Relaxed structures from a DFT study of these cases:
- bulk tetragonal (P4mm) PbTiO3; stress-free
- bulk CsCl-type IrAl; stress-free
- a shorted capacitor of tetragonal (P4mm) PbTiO3 (001) between Ir-ended IrAl(001) electrodes; 17 cation planes thick, ending in PbO, CsCl-type IrAl strained to fit the film, abrupt single-domain model

They can include metastable forms, forms that only their symmetry keeps from distorting, and reference structures, such as a clean host or a free molecule. Many lattices were held, and may come from another functional. Learned potentials proposed many of the starting structures, and made any amorphous part.

A periodic stack of film and electrode (6 Al, 8 Ir, 25 O, 9 Pb and 8 Ti atoms), relaxed in r2SCAN+rVV10 with its third lattice vector free:
56
Lattice="3.8785 0 0 0 3.8785 0 0 0 48.9937" pbc="T T T"
O 1.939 0 1.549
O 0 1.939 1.549
Ti 1.939 1.939 1.89
O 1.939 1.939 3.653
Pb 0 0 4.123
O 1.939 0 5.718
O 0 1.939 5.718
Ti 1.939 1.939 6.062
O 1.939 1.939 7.828
Pb 0 0 8.3
O 1.939 0 9.893
O 0 1.939 9.893
Ti 1.939 1.939 10.234
O 1.939 1.939 12.001
Pb 0 0 12.477
O 1.939 0 14.072
O 0 1.939 14.072
Ti 1.939 1.939 14.415
O 1.939 1.939 16.183
Pb 0 0 16.662
O 1.939 0 18.26
O 0 1.939 18.26
Ti 1.939 1.939 18.604
O 1.939 1.939 20.372
Pb 0 0 20.85
O 1.939 0 22.448
O 0 1.939 22.448
Ti 1.939 1.939 22.793
O 1.939 1.939 24.561
Pb 0 0 25.038
O 1.939 0 26.636
O 0 1.939 26.636
Ti 1.939 1.939 26.98
O 1.939 1.939 28.747
Pb 0 0 29.23
O 1.939 0 30.827
O 0 1.939 30.827
Ti 1.939 1.939 31.175
O 1.939 1.939 32.955
Pb 0 0 33.465
Ir 0 0 36.144
Ir 1.939 1.939 36.09
Al 1.939 0 37.784
Al 0 1.939 37.784
Ir 0 0 39.506
Ir 1.939 1.939 39.588
Al 1.939 0 41.272
Al 0 1.939 41.272
Ir 0 0 42.94
Ir 1.939 1.939 43.05
Al 1.939 0 44.699
Al 0 1.939 44.699
Ir 0 0 46.225
Ir 1.939 1.939 46.446
O 1.939 1.939 48.386
Pb 0 0 48.954
